Relaxed surfaces of Ag2HgSiSe3S (Pmn21)

Miller indices refer to the conventional cell with roughly a = 8.0 Å, b = 7.3 Å, c = 6.9 Å. A slab's termination, or an adsorbate's site, needn't be the most stable one. Unless it was free, the lattice is the bulk crystal's, which may come from another functional.

A (010) slab (8 Ag, 4 Hg, 4 S, 12 Se and 4 Si atoms), relaxed in r2SCAN:
32
Lattice="6.8149 0 0 0 8.0486 0 0 0 26.5148" pbc="T T F"
Se 4.179 1.79 7.04
Se 4.179 6.259 7.04
Ag 6.571 1.944 7.903
Ag 6.571 6.104 7.903
S 1.337 0 8.286
Si 3.484 0 8.304
Hg 3.796 4.024 8.439
Se 0.994 4.024 8.835
Se 4.278 0 10.447
Hg 0.167 0 10.627
Si 0.08 4.024 10.92
S 4.76 4.024 10.86
Ag 3.441 2.09 11.862
Ag 3.441 5.959 11.862
Se 0.831 2.186 12.082
Se 0.831 5.863 12.082
Se 4.239 1.839 14.433
Se 4.239 6.21 14.433
Ag 0.034 1.934 14.653
Ag 0.034 6.114 14.653
Si 3.487 0 15.595
S 1.353 0 15.655
Hg 3.574 4.024 15.888
Se 0.87 4.024 16.067
Se 4.402 0 17.68
Hg 0.388 0 18.076
Si 0.076 4.024 18.211
S 4.744 4.024 18.228
Ag 3.164 2.08 18.612
Ag 3.164 5.968 18.612
Se 0.772 2.234 19.475
Se 0.772 5.814 19.475

A (120) slab (16 Ag, 8 Hg, 8 S, 24 Se and 8 Si atoms), relaxed in r2SCAN:
64
Lattice="6.8149 0 0 0 17.6683 0 0 0 28.6074" pbc="T T F"
Se 4.234 0.519 7.214
Se 0.788 3.5 7.514
Ag 6.652 1.126 7.868
Hg 3.202 2.75 8.087
Se 4.198 14.906 8.702
S 1.324 17.047 8.928
Si 3.473 17.038 9.051
S 4.696 4.434 9.398
Si 0.038 4.299 9.542
Ag 6.605 15.137 9.526
Se 0.757 6.42 9.677
Se 4.245 10.862 10.399
Ag 3.152 6.155 10.529
Hg 3.779 13.421 10.894
Se 4.191 0.414 10.967
Hg 0.073 0.364 11.052
Ag 3.446 3.045 11.15
Ag 6.648 11.224 11.224
Se 0.98 13.577 11.219
Se 0.802 2.979 11.295
Ag 0.421 7.223 12.098
Se 4.501 7.701 12.127
S 1.43 9.619 12.323
Si 3.554 9.8 12.308
S 4.755 14.522 13.033
Si 0.077 14.518 13.091
Ag 3.461 16.701 13.104
Se 0.838 16.682 13.278
Se 4.22 3.67 13.686
Ag 0.025 3.705 13.75
Hg 3.623 6.317 14.234
Se 4.35 10.845 14.18
Se 0.943 6.159 14.428
Hg 0.215 10.687 14.373
Se 0.812 13.334 14.921
Ag 3.432 13.299 14.857
Se 4.245 0.322 15.33
Ag 0.053 0.304 15.503
Si 3.484 2.486 15.516
S 1.348 2.482 15.574
Si 0.146 7.205 16.299
S 4.838 7.386 16.284
Se 1.093 9.303 16.48
Ag 3.829 9.782 16.509
Se 4.209 14.025 17.312
Se 4.387 3.428 17.388
Ag 3.241 5.78 17.383
Ag 0.038 13.96 17.457
Se 0.783 16.591 17.641
Hg 3.481 16.64 17.555
Hg 0.372 3.584 17.714
Ag 6.559 10.85 18.078
Se 0.838 6.143 18.209
Se 4.165 10.584 18.93
Ag 3.198 1.867 19.082
Si 3.445 12.705 19.065
S 1.288 12.57 19.209
Si 0.065 17.635 19.556
S 4.732 17.625 19.679
Se 0.79 2.099 19.906
Hg 6.61 14.254 20.521
Ag 3.245 15.878 20.739
Se 4.195 13.504 21.093
Se 0.826 16.485 21.393

A (110) slab (8 Ag, 4 Hg, 4 S, 12 Se and 4 Si atoms), relaxed in r2SCAN with the first 12 atoms held:
32
Lattice="6.8149 0 0 0 10.855 0 0 0 23.9741" pbc="T T F"
Se 4.232 7.875 10.075
Ag 0.035 7.859 10.223
Ag 3.443 3.098 10.959
Se 0.824 3.246 10.957
Se 4.243 0.582 11.28
Hg 0.104 0.667 11.374
Hg 3.511 7.204 12.601
Se 0.836 7.289 12.694
Se 4.232 4.625 13.017
Ag 0.035 4.773 13.015
Ag 3.443 0.012 13.751
Se 0.824 10.851 13.899
Se 0.774 2.637 7.163
Se 4.218 10.503 7.609
Hg 3.174 2.019 7.866
Ag 6.621 0.432 8.104
Se 0.64 6.059 8.382
S 4.677 3.909 8.797
Si 0.026 3.974 8.891
Ag 3.074 5.78 8.998
S 1.312 9.978 9.659
Si 3.448 9.984 9.705
Si 0.041 8.742 14.269
S 4.719 8.748 14.315
Ag 6.481 2.091 14.976
Si 3.433 3.897 15.083
S 1.27 3.962 15.177
Se 4.047 1.812 15.592
Ag 3.214 7.44 15.87
Hg 6.582 5.852 16.108
Se 0.811 8.223 16.365
Se 4.182 5.234 16.811

A (230) slab (20 Ag, 10 Hg, 10 S, 30 Se and 10 Si atoms), relaxed in r2SCAN with the first 46 atoms held:
80
Lattice="6.8149 0 0 0 28.1996 0 0 0 26.6665" pbc="T T F"
Hg 0.104 0.513 11.066
Ag 3.443 2.979 11.124
Se 0.824 3.125 11.151
Se 4.232 7.837 11.172
S 1.318 9.988 11.189
Si 3.452 9.997 11.205
Ag 3.443 16.961 11.195
Ag 0.035 7.793 11.314
Si 0.044 14.757 11.304
S 4.726 14.766 11.32
Se 0.824 16.917 11.337
Se 4.232 21.629 11.358
Ag 0.035 21.775 11.385
Hg 3.511 24.241 11.443
Se 0.836 24.305 11.551
Se 4.243 11.102 13.037
Hg 0.104 11.167 13.145
Ag 3.443 13.633 13.203
Se 0.824 13.779 13.23
Se 4.232 18.491 13.251
S 1.318 20.642 13.268
Si 3.452 20.651 13.284
Ag 3.443 27.615 13.274
Se 4.232 4.084 13.437
Ag 0.035 18.447 13.393
Si 0.044 25.411 13.383
S 4.726 25.42 13.399
Se 0.824 27.571 13.416
Ag 0.035 4.23 13.464
Hg 3.511 6.695 13.522
Se 0.836 6.76 13.629
Se 4.243 21.756 15.116
Hg 0.104 21.821 15.223
Se 4.232 0.946 15.33
S 1.318 3.096 15.347
Ag 3.443 24.287 15.282
Se 0.824 24.433 15.309
Si 3.452 3.106 15.363
Ag 3.443 10.069 15.353
Ag 0.035 0.901 15.471
Si 0.044 7.865 15.461
S 4.726 7.875 15.477
Se 0.824 10.025 15.494
Se 4.232 14.738 15.515
Ag 0.035 14.884 15.542
Hg 3.511 17.349 15.601
Se 4.224 0.184 7.171
Se 0.812 3.274 7.313
Ag 6.599 0.958 7.769
Hg 3.19 2.457 7.885
Se 4.116 25.268 9.024
S 1.31 27.544 9.02
Si 3.459 27.44 9.127
S 4.688 4.172 9.158
Se 0.652 6.381 9.17
Se 4.2 10.888 9.231
Si 0.034 4.239 9.264
Se 0.792 13.824 9.344
Ag 3.09 5.979 9.709
Ag 6.535 25.733 9.681
Ag 6.622 11.478 9.843
Hg 3.216 13.197 9.957
Se 4.221 0.415 10.94
Se 0.813 17.447 15.727
Hg 6.623 4.666 16.709
Ag 3.215 6.384 16.824
Ag 6.497 11.884 16.958
Ag 3.128 20.329 16.986
Se 4.199 4.038 17.323
Se 0.793 6.974 17.435
Si 3.442 13.624 17.403
Se 4.059 11.482 17.497
S 1.28 13.691 17.508
Si 0.051 18.622 17.539
S 4.718 18.518 17.647
Se 0.709 20.794 17.642
Hg 6.598 15.405 18.782
Ag 3.192 16.905 18.898
Se 4.219 14.589 19.354
Se 0.817 17.678 19.495
